Relaxed point defects in La3AlTe6 (Cmc21)

Each is one defect in a periodic cell, named by the atoms that it adds and removes. Nearby atoms may have rearranged, and its site needn't be the most stable one. Unless it was free, the lattice is the bulk crystal's, which may come from another functional.

One Te vacancy (Al6La18Te35, charge +2), relaxed in r2SCAN:
59
Lattice="6.289 -7.7407 0 -6.289 -7.7407 0 0 0 -22.5129" pbc="T T T"
Te 0.016 -14.861 -21.58
Te 2.197 -11.6 -21.409
Te -0.074 -3.457 -21.428
Te -2.026 -11.283 -21.328
Te 1.846 -7.338 -21.325
La 0.27 -9.585 -19.658
La 3.936 -6.231 -19.169
La -4.156 -6.111 -19.062
Al -0.031 -3.096 -18.808
Te -2.047 -8.157 -18.026
Te -0.032 -0.625 -17.829
Te -0.072 -12.151 -17.582
Te -2.122 -4.051 -17.566
Te 2.076 -4.085 -17.627
Te 2.104 -8.229 -17.543
La -0.014 -6.186 -16.15
La -3.969 -9.285 -15.483
La 4.039 -9.261 -15.274
Al -0.004 -12.398 -14.933
Te 0.032 -14.877 -14.04
Te -2.066 -7.27 -13.997
Te 0.072 -3.381 -13.955
Te 2.032 -7.199 -13.884
Te -2.103 -11.383 -13.797
Te 2.101 -11.395 -13.791
La 0.01 -9.267 -12.388
La -3.999 -6.232 -11.633
La 4.007 -6.214 -11.611
Al 0.032 -3.112 -11.321
Te 0.01 -0.652 -10.306
Te 0.026 -12.098 -10.184
Te -2.036 -8.243 -10.137
Te 2.031 -8.239 -10.136
Te -2.069 -4.092 -10.102
Te 2.086 -4.106 -10.037
La -0.022 -6.213 -8.623
La -4.006 -9.273 -7.906
La 3.992 -9.275 -7.91
Al 0.035 -12.37 -7.58
Te 0.03 -14.84 -6.567
Te -0.016 -3.407 -6.49
Te 1.999 -7.282 -6.371
Te -2.054 -11.382 -6.339
Te 2.076 -11.382 -6.26
Te -2.043 -7.29 -6.275
La -0.015 -9.293 -4.797
La 4.063 -6.22 -4.274
La -3.998 -6.202 -4.097
Al -0.054 -3.059 -3.927
Te 2.121 -4.009 -2.761
Te -0.023 -0.638 -2.828
Te -0.018 -12.071 -2.676
Te 2.091 -8.149 -2.626
Te -2.05 -4.051 -2.569
Te -1.99 -8.059 -2.215
La 0.196 -6.011 -1.189
La -4.177 -9.464 -0.542
La 3.966 -9.261 -0.4
Al -0.016 -12.394 -0.1

One Te vacancy (Al6La18Te35, charge -2), relaxed in r2SCAN:
59
Lattice="6.289 -7.7407 0 -6.289 -7.7407 0 0 0 -22.5129" pbc="T T T"
Al 0.389 -11.992 -22.287
Te 0.052 -14.743 -21.577
Te 2.025 -7.53 -21.382
Te -0.099 -3.416 -21.424
Te -2.186 -11.437 -21.33
Te -2.026 -7.17 -21.315
La -0.117 -9.394 -19.887
La 4.021 -6.31 -19.214
La -4.119 -6.401 -19.084
Al -0.043 -3.194 -18.808
Te -0.073 -0.7 -17.823
Te -0.033 -12.154 -17.72
Te 1.95 -8.289 -17.652
Te -2.069 -8.338 -17.615
Te 2.051 -4.155 -17.577
Te -2.178 -4.144 -17.633
La -0.058 -6.238 -16.168
La -4.132 -9.288 -15.418
La 4.008 -9.253 -15.44
Al -0.032 -12.357 -15.093
Te -0.034 -14.838 -14.081
Te 2.064 -11.387 -13.858
Te -2.09 -7.27 -13.907
Te 2 -7.225 -13.907
Te -0.064 -3.411 -13.911
Te -2.12 -11.384 -13.839
La -0.016 -9.269 -12.422
La -4.053 -6.235 -11.674
La 4.017 -6.237 -11.688
Al -0.021 -3.155 -11.316
Te -0.007 -0.664 -10.33
Te -0.015 -12.09 -10.197
Te 2.032 -8.256 -10.147
Te -2.04 -8.239 -10.144
Te 2.08 -4.107 -10.059
Te -2.101 -4.115 -10.043
La 0.003 -6.228 -8.621
La -4.012 -9.237 -7.91
La 4.029 -9.22 -7.901
Al 0.009 -12.334 -7.595
Te 0.027 -14.798 -6.592
Te -2.029 -7.253 -6.356
Te 2.071 -7.206 -6.366
Te 0.008 -3.362 -6.417
Te 2.098 -11.359 -6.349
Te -2.055 -11.342 -6.32
La 0.045 -9.28 -4.821
La -3.993 -6.149 -4.11
La 4.093 -6.132 -4.129
Al 0.047 -3.092 -3.807
Te 0.083 -0.585 -2.864
Te 2.13 -8.176 -2.655
Te 0.069 -12.064 -2.592
Te -2.008 -8.2 -2.582
Te 2.108 -4.06 -2.526
Te -2.025 -4.047 -2.527
La 0.052 -6.218 -1.07
La 4.23 -9.092 -0.478
La -4.009 -9.198 -0.321

One Te vacancy (Al6La18Te35, charge +1, atomic moments summing to 0.4 μB), loosely relaxed in r2SCAN:
59
Lattice="6.289 -7.7407 0 -6.289 -7.7407 0 0 0 -22.5129" pbc="T T T"
Te 0.019 -14.88 -21.6
Te 2.201 -11.603 -21.417
Te -0.086 -3.473 -21.419
Te -2.035 -11.259 -21.337
Te 1.791 -7.335 -21.293
La 0.258 -9.616 -19.661
La 4.025 -6.232 -19.234
La -4.178 -6.162 -19.108
Al -0.036 -3.127 -18.796
Te -2.039 -8.158 -18.01
Te -0.032 -0.658 -17.811
Te -0.076 -12.17 -17.572
Te 2.108 -8.227 -17.568
Te -2.135 -4.076 -17.557
Te 2.078 -4.106 -17.633
La -0.015 -6.202 -16.188
La -3.96 -9.288 -15.519
La 4.041 -9.254 -15.308
Al -0.004 -12.378 -14.945
Te 0.036 -14.86 -14.034
Te -2.059 -7.274 -14
Te 0.072 -3.382 -13.956
Te 2.027 -7.196 -13.893
Te -2.099 -11.376 -13.771
Te 2.102 -11.39 -13.776
La 0.012 -9.251 -12.394
La -3.988 -6.239 -11.648
La 4.003 -6.219 -11.627
Al 0.033 -3.115 -11.33
Te 0.013 -0.655 -10.306
Te 0.029 -12.099 -10.186
Te -2.034 -8.244 -10.132
Te 2.033 -8.237 -10.133
Te -2.061 -4.098 -10.097
Te 2.083 -4.108 -10.035
La -0.022 -6.22 -8.623
La -3.999 -9.27 -7.906
La 3.99 -9.275 -7.913
Al 0.036 -12.365 -7.58
Te 0.029 -14.836 -6.576
Te -0.015 -3.405 -6.499
Te 2.004 -7.279 -6.371
Te -2.05 -11.378 -6.335
Te 2.075 -11.38 -6.259
Te -2.045 -7.287 -6.28
La -0.021 -9.284 -4.772
La 4.051 -6.211 -4.251
La -3.984 -6.199 -4.075
Al -0.047 -3.063 -3.927
Te -0.022 -0.63 -2.858
Te -0.017 -12.083 -2.669
Te 2.117 -3.989 -2.738
Te 2.092 -8.143 -2.633
Te -2.048 -4.031 -2.568
Te -1.992 -8.056 -2.222
La 0.182 -6.021 -1.168
La -4.207 -9.392 -0.482
La 3.98 -9.212 -0.352
Al -0.026 -12.393 -0.074

One Te vacancy (Al6La18Te35, charge -1, atomic moments summing to 0.4 μB), relaxed in r2SCAN:
59
Lattice="6.289 -7.7407 0 -6.289 -7.7407 0 0 0 -22.5129" pbc="T T T"
Al 0.375 -11.995 -22.297
Te 0.058 -14.74 -21.577
Te 2.03 -7.532 -21.387
Te -0.098 -3.416 -21.433
Te -2.193 -11.443 -21.329
Te -2.026 -7.166 -21.318
La -0.117 -9.402 -19.903
La 4.001 -6.296 -19.207
La -4.102 -6.393 -19.079
Al -0.043 -3.188 -18.818
Te -0.072 -0.706 -17.815
Te -0.031 -12.154 -17.723
Te 1.95 -8.294 -17.658
Te -2.074 -8.349 -17.618
Te 2.04 -4.157 -17.575
Te -2.169 -4.148 -17.635
La -0.061 -6.246 -16.168
La -4.115 -9.302 -15.409
La 3.983 -9.268 -15.436
Al -0.035 -12.368 -15.098
Te -0.04 -14.838 -14.076
Te 2.053 -11.397 -13.856
Te -2.098 -7.274 -13.906
Te 2.002 -7.232 -13.909
Te -0.071 -3.416 -13.918
Te -2.113 -11.391 -13.836
La -0.017 -9.273 -12.412
La -4.034 -6.222 -11.661
La 3.99 -6.23 -11.677
Al -0.025 -3.137 -11.32
Te -0.009 -0.655 -10.324
Te -0.023 -12.092 -10.206
Te 2.033 -8.257 -10.141
Te -2.041 -8.231 -10.14
Te 2.071 -4.097 -10.064
Te -2.095 -4.104 -10.042
La 0.006 -6.219 -8.614
La -3.997 -9.242 -7.898
La 4.019 -9.223 -7.885
Al 0.011 -12.347 -7.6
Te 0.031 -14.801 -6.58
Te 2.098 -11.371 -6.356
Te -2.025 -7.254 -6.354
Te 2.074 -7.206 -6.362
Te 0.011 -3.362 -6.423
Te -2.051 -11.351 -6.327
La 0.048 -9.286 -4.826
La -3.98 -6.139 -4.107
La 4.088 -6.119 -4.126
Al 0.052 -3.077 -3.814
Te 0.087 -0.582 -2.851
Te 2.13 -8.17 -2.655
Te 0.076 -12.056 -2.605
Te -2.005 -8.195 -2.581
Te -2.019 -4.039 -2.536
Te 2.11 -4.048 -2.53
La 0.056 -6.205 -1.076
La 4.217 -9.106 -0.485
La -3.988 -9.211 -0.32

One La vacancy (Al6La17Te36, charge -3), relaxed in r2SCAN:
59
Lattice="6.289 -7.7407 0 -6.289 -7.7407 0 0 0 -22.5129" pbc="T T T"
Te -0.076 -14.86 -21.708
Te 2.065 -11.369 -21.486
Te 2.075 -7.152 -21.378
Te -0.035 -3.339 -21.359
Te -2.077 -11.394 -21.315
Te -2.058 -7.286 -21.234
La 0.082 -9.318 -19.915
La 4.221 -6.181 -19.142
Al -0.072 -3.136 -18.68
Te 0.052 -0.667 -17.771
Te 0.145 -12.167 -17.674
Te 2.191 -8.201 -17.727
Te 2.123 -4.107 -17.593
Te -1.736 -8.48 -17.486
Te -2.102 -4.228 -17.528
La 0.036 -6.238 -16.217
La 4.097 -9.373 -15.531
La -3.947 -9.186 -15.545
Al -0.029 -12.335 -15.13
Te -0.011 -14.8 -14.044
Te 2.08 -7.312 -13.931
Te -2.018 -7.157 -13.866
Te 0.083 -3.377 -13.913
Te -2.099 -11.356 -13.795
Te 2.051 -11.365 -13.803
La -0.012 -9.248 -12.438
La -4.042 -6.209 -11.711
La 3.996 -6.211 -11.73
Al 0.016 -3.098 -11.346
Te -0.017 -0.643 -10.301
Te -0.018 -12.084 -10.182
Te -2.053 -8.235 -10.131
Te 2.026 -8.225 -10.138
Te -2.078 -4.086 -10.091
Te 2.076 -4.097 -10.047
La -0.021 -6.199 -8.635
La 3.996 -9.259 -7.91
La -4.027 -9.247 -7.909
Al -0.033 -12.361 -7.587
Te -0.033 -14.823 -6.584
Te -0.008 -3.389 -6.451
Te -2.074 -7.217 -6.386
Te 2.024 -7.244 -6.393
Te -2.11 -11.375 -6.323
Te 2.045 -11.373 -6.339
La -0.036 -9.258 -4.828
La -4.049 -6.217 -4.11
La 3.944 -6.211 -4.097
Al 0.007 -3.119 -3.816
Te -0.029 -0.642 -2.869
Te -0.049 -12.08 -2.741
Te -2.118 -8.237 -2.611
Te 1.972 -8.209 -2.608
Te -2.095 -4.082 -2.611
Te 2.032 -4.099 -2.499
La -0.133 -6.216 -0.942
La 3.973 -9.242 -0.348
La -3.997 -9.193 -0.214
Al -0.019 -12.377 -0.08

One La vacancy (Al6La17Te36, charge -2, atomic moments summing to 0.6 μB), relaxed in r2SCAN:
59
Lattice="6.289 -7.7407 0 -6.289 -7.7407 0 0 0 -22.5129" pbc="T T T"
Te -0.054 -14.838 -21.689
Te 2.102 -11.35 -21.53
Te 2.134 -7.06 -21.436
Te -0.034 -3.324 -21.367
Te -2.038 -11.359 -21.292
Te -2.034 -7.252 -21.188
La 0.172 -9.243 -20.08
La 4.221 -6.189 -19.182
Al -0.097 -3.156 -18.71
Te 2.241 -8.242 -17.783
Te 0.069 -0.673 -17.772
Te 0.002 -11.937 -17.573
Te 2.082 -4.157 -17.6
Te -2.104 -4.279 -17.508
Te -1.561 -8.907 -17.417
La 0.055 -6.339 -16.247
La 4.079 -9.377 -15.517
La -4.012 -9.276 -15.514
Al -0.034 -12.326 -14.999
Te -0.015 -14.818 -14.052
Te 2.086 -7.305 -13.951
Te -2.074 -7.195 -13.95
Te 0.065 -3.395 -13.918
Te 2.073 -11.354 -13.771
Te -2.122 -11.365 -13.737
La -0.016 -9.229 -12.433
La -4.026 -6.212 -11.697
La 3.994 -6.221 -11.691
Al 0.021 -3.097 -11.336
Te -0.012 -0.638 -10.311
Te -0.01 -12.088 -10.189
Te -2.055 -8.227 -10.152
Te 2.02 -8.231 -10.142
Te -2.078 -4.082 -10.094
Te 2.079 -4.095 -10.041
La -0.025 -6.194 -8.623
La 3.993 -9.262 -7.894
La -4.033 -9.242 -7.904
Al -0.041 -12.363 -7.588
Te -0.043 -14.822 -6.581
Te 2.014 -7.252 -6.392
Te -2.091 -7.211 -6.384
Te -0.008 -3.384 -6.449
Te -2.122 -11.377 -6.332
Te 2.029 -11.364 -6.335
La -0.058 -9.253 -4.827
La -4.068 -6.192 -4.11
La 3.924 -6.201 -4.099
Al 0.007 -3.1 -3.817
Te -0.032 -0.622 -2.866
Te -0.072 -12.065 -2.739
Te -2.131 -8.205 -2.59
Te 1.941 -8.189 -2.6
Te -2.104 -4.055 -2.625
Te 2.028 -4.077 -2.484
La -0.147 -6.168 -0.974
La 4.004 -9.211 -0.395
La -3.983 -9.176 -0.204
Al -0.006 -12.364 -0.095

One Al vacancy (Al5La18Te36, charge -3), relaxed in r2SCAN:
59
Lattice="6.289 -7.7407 0 -6.289 -7.7407 0 0 0 -22.5129" pbc="T T T"
Te 0.001 -14.844 -21.618
Te -2.107 -11.4 -21.436
Te 2.108 -11.405 -21.445
Te -2.048 -7.25 -21.371
Te 2.046 -7.25 -21.37
Te 0.003 -3.359 -21.424
La 0.005 -9.388 -19.815
La -4.055 -6.173 -19.087
La 4.053 -6.16 -19.092
Al 0.009 -3.067 -18.773
Te 0.002 -12.058 -17.922
Te -0.001 -0.612 -17.798
Te -2.093 -8.278 -17.63
Te 2.096 -8.269 -17.64
Te -2.075 -4.081 -17.577
Te 2.08 -4.083 -17.548
La -0.007 -6.246 -16.187
La -4.002 -9.299 -15.206
La 4.002 -9.3 -15.216
Te -0.006 -14.94 -13.943
Te -2.011 -7.177 -13.917
Te 2.001 -7.179 -13.916
Te -0.001 -3.508 -13.929
Te -2.188 -11.288 -13.619
Te 2.188 -11.279 -13.623
La -0.002 -9.339 -12.469
La -4.067 -6.152 -11.789
La 4.048 -6.157 -11.793
Al -0.003 -3.147 -11.326
Te -0.004 -0.699 -10.252
Te -2.063 -8.209 -10.162
Te 2.054 -8.209 -10.156
Te -0.011 -12.087 -10.137
Te -2.065 -4.123 -10.014
Te 2.056 -4.128 -10.009
La -0.01 -6.241 -8.667
La -4.012 -9.269 -7.976
La 4.012 -9.264 -7.967
Al -0.006 -12.375 -7.57
Te -0.002 -14.832 -6.544
Te -2.043 -7.264 -6.376
Te 2.036 -7.253 -6.375
Te -0.001 -3.381 -6.431
Te -2.083 -11.382 -6.298
Te 2.078 -11.388 -6.313
La 0.008 -9.278 -4.881
La -4.006 -6.231 -4.156
La 3.998 -6.224 -4.163
Al 0.003 -3.12 -3.843
Te 0 -0.653 -2.831
Te -0.001 -12.108 -2.723
Te -2.034 -8.239 -2.631
Te 2.043 -8.237 -2.628
Te -2.072 -4.092 -2.579
Te 2.073 -4.095 -2.565
La -0.004 -6.207 -1.07
La -4.005 -9.24 -0.375
La 4.014 -9.241 -0.365
Al -0.002 -12.381 -0.1

One Al vacancy (Al5La18Te36, charge -2, atomic moments summing to 0.6 μB), relaxed in r2SCAN:
59
Lattice="6.289 -7.7407 0 -6.289 -7.7407 0 0 0 -22.5129" pbc="T T T"
Te 0.001 -14.844 -21.607
Te 2.11 -11.414 -21.452
Te -2.109 -11.403 -21.441
Te -2.047 -7.259 -21.366
Te 2.045 -7.255 -21.367
Te 0.003 -3.359 -21.409
La 0.009 -9.405 -19.846
La -4.052 -6.154 -19.102
La 4.051 -6.141 -19.108
Al 0.006 -3.076 -18.768
Te 0.002 -12.053 -17.912
Te -0.002 -0.61 -17.794
Te -2.082 -8.27 -17.638
Te 2.087 -8.257 -17.644
Te -2.075 -4.073 -17.54
Te 2.076 -4.076 -17.518
La -0.007 -6.254 -16.197
La -4.029 -9.222 -15.291
La 4.028 -9.221 -15.298
Te -0.006 -14.89 -13.966
Te -2.014 -7.18 -13.909
Te 2.002 -7.183 -13.908
Te 0.003 -3.502 -13.903
Te -2.205 -11.298 -13.642
Te 2.209 -11.292 -13.639
La -0.005 -9.289 -12.415
La 4.053 -6.218 -11.751
La -4.073 -6.218 -11.745
Al -0.001 -3.14 -11.297
Te -0.009 -12.103 -10.156
Te -2.062 -8.235 -10.152
Te -0.005 -0.695 -10.243
Te 2.053 -8.236 -10.148
Te -2.081 -4.121 -10.041
Te 2.074 -4.125 -10.031
La -0.01 -6.239 -8.662
La -4.011 -9.278 -7.933
La 4.01 -9.276 -7.924
Al -0.007 -12.386 -7.574
Te -0.001 -14.844 -6.546
Te -2.046 -7.259 -6.385
Te 2.039 -7.248 -6.386
Te 0 -3.403 -6.441
Te -2.08 -11.39 -6.306
Te 2.075 -11.397 -6.321
La 0.008 -9.278 -4.88
La 3.999 -6.225 -4.152
La -4.003 -6.229 -4.144
Al 0.004 -3.125 -3.841
Te 0 -0.655 -2.837
Te -0.001 -12.104 -2.726
Te -2.032 -8.239 -2.632
Te 2.04 -8.235 -2.63
Te -2.074 -4.089 -2.579
Te 2.074 -4.095 -2.565
La -0.006 -6.208 -1.072
La -4.009 -9.241 -0.381
La 4.015 -9.241 -0.367
Al -0.003 -12.387 -0.106

One interstitial Te atom (Al6La18Te37, charge -2), loosely relaxed in r2SCAN:
61
Lattice="6.289 -7.7407 0 -6.289 -7.7407 0 0 0 -22.5129" pbc="T T T"
Te -0.007 -14.757 -21.511
Te 2.079 -7.203 -21.368
Te 0.043 -3.356 -21.37
Te 2.05 -11.356 -21.305
Te -1.991 -7.144 -21.345
Te -2.063 -11.308 -21.235
La 0.028 -9.208 -19.91
La -4.01 -6.179 -19.161
La 4.007 -6.177 -19.162
Al 0.008 -3.074 -18.811
Te 0.001 -0.614 -17.792
Te 0.004 -12.056 -17.684
Te -2.045 -8.23 -17.645
Te 2.053 -8.221 -17.635
Te -2.079 -4.069 -17.569
Te 2.079 -4.081 -17.542
La -0.011 -6.195 -16.155
La 4.001 -9.253 -15.402
La -4 -9.249 -15.418
Al -0.006 -12.363 -15.093
Te -0.012 -14.828 -14.084
Te 0.01 -3.389 -13.999
Te -2.05 -7.229 -13.912
Te 2.033 -7.221 -13.927
Te -2.088 -11.399 -13.832
Te 2.074 -11.4 -13.836
La -0.007 -9.28 -12.397
La -4.029 -6.261 -11.64
La 3.997 -6.246 -11.64
Al 0.041 -3.146 -11.387
Te 0.012 -0.68 -10.4
Te -0.006 -12.146 -10.16
Te -2.047 -8.287 -10.163
Te 2.053 -8.305 -10.238
Te -2.04 -4.171 -10.2
Te 2.081 -4.129 -10.099
La 0.002 -6.243 -8.622
La 4.088 -9.431 -8.007
La -4.049 -9.273 -7.893
Al -0.045 -12.4 -7.5
Te 2.281 -7.393 -6.727
Te -0.064 -14.87 -6.549
Te -2.232 -7.158 -6.524
Te 0.01 -3.282 -6.515
Te 2.015 -11.361 -6.283
Te -2.108 -11.332 -6.284
La -0.026 -9.08 -4.919
Te 0.505 -5.985 -4.3
La -4.11 -6.212 -4.102
La 3.688 -6.214 -4.079
Al 0.031 -3.4 -3.675
Te -0.042 -0.754 -2.806
Te -0.119 -12.146 -2.667
Te -2.16 -8.254 -2.649
Te 2.045 -8.571 -2.526
Te -2.18 -4.104 -2.381
Te 2.224 -3.927 -2.184
La 0.062 -6.252 -1.219
La 4.072 -9.261 -0.351
La -4.01 -9.133 -0.313
Al -0.038 -12.313 -0.072

One interstitial Te atom (Al6La18Te37, charge -1, atomic moments summing to 0.6 μB), relaxed in r2SCAN:
61
Lattice="6.289 -7.7407 0 -6.289 -7.7407 0 0 0 -22.5129" pbc="T T T"
Te -0.017 -14.765 -21.524
Te 2.049 -7.19 -21.376
Te 0.02 -3.378 -21.38
Te 2.055 -11.364 -21.315
Te -2.084 -11.318 -21.26
Te -2.023 -7.161 -21.347
La 0.021 -9.227 -19.896
La 4.001 -6.179 -19.152
La -4.027 -6.18 -19.138
Al -0.001 -3.079 -18.805
Te -0.006 -0.618 -17.793
Te -0.006 -12.06 -17.676
Te -2.052 -8.227 -17.646
Te 2.053 -8.222 -17.637
Te -2.086 -4.07 -17.565
Te 2.075 -4.078 -17.549
La -0.012 -6.198 -16.147
La -4.004 -9.25 -15.41
La 3.999 -9.253 -15.39
Al -0.013 -12.365 -15.082
Te -0.015 -14.833 -14.081
Te 0.01 -3.392 -13.986
Te -2.049 -7.234 -13.9
Te 2.03 -7.223 -13.913
Te -2.098 -11.395 -13.83
Te 2.077 -11.405 -13.837
La -0.005 -9.292 -12.413
La -4.039 -6.261 -11.656
La 4.006 -6.231 -11.653
Al 0.053 -3.137 -11.38
Te 0.017 -0.674 -10.384
Te 0.001 -12.135 -10.165
Te -2.044 -8.282 -10.169
Te 2.06 -8.294 -10.245
Te -2.044 -4.172 -10.214
Te 2.096 -4.119 -10.08
La -0.005 -6.242 -8.678
La 4.085 -9.442 -8.025
La -4.018 -9.25 -7.886
Al -0.037 -12.396 -7.523
Te 2.21 -7.409 -6.697
Te -0.052 -14.867 -6.561
Te 0.023 -3.298 -6.494
Te -2.13 -7.151 -6.445
Te 2.033 -11.386 -6.295
Te -2.109 -11.35 -6.288
La -0.014 -9.16 -4.869
Te 0.613 -5.965 -4.34
La -4.125 -6.218 -4.104
La 3.8 -6.224 -4.116
Al 0.012 -3.335 -3.721
Te -0.05 -0.73 -2.794
Te -0.102 -12.109 -2.668
Te -2.15 -8.256 -2.625
Te 2.041 -8.482 -2.519
Te -2.18 -4.083 -2.435
Te 2.192 -3.98 -2.251
La -0.019 -6.238 -1.155
La 4.06 -9.255 -0.322
La -4.038 -9.156 -0.301
Al -0.041 -12.314 -0.067

One interstitial La atom (Al6La19Te36, charge +3), loosely relaxed in r2SCAN:
61
Lattice="6.289 -7.7407 0 -6.289 -7.7407 0 0 0 -22.5129" pbc="T T T"
Al -0.002 -12.394 -22.493
Te 0.002 -14.855 -21.538
Te 0.004 -3.27 -21.405
Te -2.108 -11.418 -21.319
Te 2.111 -11.425 -21.336
Te -2.085 -7.292 -21.28
Te 2.081 -7.287 -21.283
La 0.009 -9.35 -19.779
La -4.026 -6.204 -19.019
La 4.024 -6.203 -19.028
Al 0.007 -3.07 -18.747
Te 0 -0.613 -17.764
Te 0 -12.068 -17.645
Te -2.041 -8.248 -17.61
Te 2.05 -8.244 -17.61
Te -2.084 -4.065 -17.571
Te 2.089 -4.072 -17.553
La -0.005 -6.191 -16.142
La -4.004 -9.265 -15.367
La 4.009 -9.264 -15.357
Al -0.005 -12.375 -15.034
Te -0.001 -14.844 -14.039
Te -2.035 -7.231 -13.889
Te 2.03 -7.226 -13.891
Te 0.002 -3.406 -13.947
Te -2.094 -11.397 -13.805
Te 2.092 -11.404 -13.822
La 0.007 -9.289 -12.464
La -4.019 -6.23 -11.695
La 4.013 -6.228 -11.703
Al 0.003 -3.13 -11.367
Te 0 -0.676 -10.322
Te -0.003 -12.1 -10.241
Te -2.043 -8.289 -10.166
Te 2.046 -8.279 -10.167
Te -2.069 -4.126 -10.099
Te 2.067 -4.13 -10.083
La -0.009 -6.272 -8.802
La -4.015 -9.323 -8.051
La 4.018 -9.316 -8.044
Al -0.003 -12.463 -7.692
Te 0 -14.906 -6.598
Te -2.113 -11.511 -6.422
Te 2.121 -11.52 -6.443
Te -2.018 -7.356 -6.407
Te 2.008 -7.357 -6.41
Te 0.001 -3.368 -6.381
La 0.012 -9.697 -4.884
La -0.006 -6.016 -4.38
La -4.12 -6.213 -4.2
La 4.112 -6.217 -4.209
Al -0.002 -2.771 -3.817
Te -2.035 -4.026 -2.68
Te 2.024 -4.036 -2.673
Te -0.001 -0.459 -2.696
Te -0.005 -12.082 -2.641
Te -1.94 -8.042 -2.64
Te 1.944 -8.046 -2.636
La -0.008 -6.063 -0.652
La -3.948 -9.227 -0.34
La 3.959 -9.225 -0.329

One interstitial La atom (Al6La19Te36, charge +2, atomic moments summing to 0.4 μB), loosely relaxed in r2SCAN:
61
Lattice="6.289 -7.7407 0 -6.289 -7.7407 0 0 0 -22.5129" pbc="T T T"
Te 0.002 -14.833 -21.546
Te 0.002 -3.265 -21.412
Te -2.105 -11.398 -21.319
Te 2.105 -11.404 -21.335
Te -2.079 -7.288 -21.277
Te 2.073 -7.281 -21.281
La 0.008 -9.342 -19.795
La 4.026 -6.196 -19.056
La -4.03 -6.198 -19.049
Al 0.006 -3.067 -18.767
Te 0.001 -0.612 -17.771
Te 0 -12.066 -17.65
Te -2.046 -8.24 -17.616
Te 2.055 -8.238 -17.616
Te -2.08 -4.067 -17.577
Te 2.083 -4.073 -17.558
La -0.006 -6.196 -16.14
La -4.002 -9.263 -15.371
La 4.009 -9.26 -15.362
Al -0.004 -12.374 -15.041
Te 0.001 -14.841 -14.047
Te -2.038 -7.23 -13.887
Te 2.033 -7.223 -13.889
Te 0.002 -3.403 -13.948
Te -2.091 -11.397 -13.806
Te 2.091 -11.403 -13.822
La 0.008 -9.288 -12.451
La -4.019 -6.236 -11.673
La 4.014 -6.232 -11.681
Al 0.004 -3.136 -11.358
Te -0.001 -0.677 -10.332
Te -0.002 -12.11 -10.229
Te -2.049 -8.295 -10.176
Te 2.055 -8.289 -10.176
Te -2.064 -4.136 -10.093
Te 2.065 -4.139 -10.078
La -0.007 -6.292 -8.779
La -4.01 -9.32 -8.009
La 4.015 -9.319 -8
Al -0.006 -12.466 -7.665
Te -0.001 -14.923 -6.606
Te -2.117 -11.506 -6.414
Te 2.114 -11.512 -6.433
Te -2.027 -7.367 -6.415
Te 2.02 -7.366 -6.42
Te 0 -3.361 -6.4
La 0.007 -9.616 -4.878
La -0.001 -5.989 -4.378
La -4.1 -6.205 -4.2
La 4.092 -6.211 -4.21
Al 0.002 -2.86 -3.787
Te -0.001 -0.514 -2.722
Te -0.004 -12.088 -2.644
Te -1.939 -8.05 -2.627
Te 1.941 -8.054 -2.624
Te 2.075 -4.05 -2.624
Te -2.08 -4.041 -2.634
La -0.01 -6.068 -0.685
La -3.956 -9.213 -0.38
La 3.964 -9.209 -0.37
Al -0.004 -12.371 -0.006

One interstitial Al atom (Al7La18Te36, charge +3), loosely relaxed in r2SCAN:
61
Lattice="6.289 -7.7407 0 -6.289 -7.7407 0 0 0 -22.5129" pbc="T T T"
Te -0.003 -14.83 -21.539
Te -2.061 -7.229 -21.408
Te 2.016 -7.201 -21.367
Te -0.005 -3.386 -21.43
Te -2.095 -11.393 -21.309
Te 2.077 -11.391 -21.299
La -0.007 -9.272 -19.895
La -4.012 -6.233 -19.114
La 3.994 -6.218 -19.112
Al -0.013 -3.125 -18.809
Te -0.015 -0.665 -17.804
Te 0 -12.094 -17.706
Te -2.065 -8.29 -17.663
Te 2.04 -8.27 -17.658
Te -2.092 -4.102 -17.563
Te 2.058 -4.112 -17.554
La -0.028 -6.249 -16.208
La -4.035 -9.318 -15.452
La 3.988 -9.29 -15.434
Al 0.005 -12.409 -15.123
Te 0.002 -14.877 -14.089
Te -2.098 -11.446 -13.882
Te -2.061 -7.291 -13.926
Te 1.993 -7.262 -13.923
Te 2.087 -11.442 -13.842
Te -0.06 -3.431 -13.835
La -0.026 -9.35 -12.526
La -4.027 -6.281 -11.764
La 4.037 -6.249 -11.818
Al 0.111 -3.131 -11.287
Te 0.009 -12.12 -10.27
Te 2.191 -8.466 -10.301
Te 0.036 -0.672 -10.315
Te -2.009 -8.294 -10.179
Te 2.149 -4.165 -10.039
Te -2.041 -4.196 -9.864
La 0.287 -6.503 -8.875
La -3.987 -9.269 -8.03
La 4.071 -8.962 -7.926
Al -0.091 -12.364 -7.707
Al -2.105 -4.693 -7.251
Te 0.059 -14.754 -6.57
Te 2.041 -11.301 -6.411
Te 2.014 -7.165 -6.367
Te -2.014 -7.13 -6.433
Te -0.068 -3.323 -6.373
Te -2.004 -11.234 -6.32
La 0.059 -9.203 -4.659
La 4.005 -6.122 -4.089
La -4.084 -6.181 -4.002
Al -0.078 -3.05 -3.658
Te -0.036 -0.572 -2.781
Te -0.007 -12.016 -2.657
Te -2.1 -8.194 -2.674
Te 2.096 -8.166 -2.593
Te 2.051 -4.025 -2.568
Te -2.158 -4.049 -2.522
La -0.014 -6.155 -1.049
La -4.019 -9.258 -0.309
La 3.991 -9.233 -0.253
Al -0.004 -12.36 -0.004
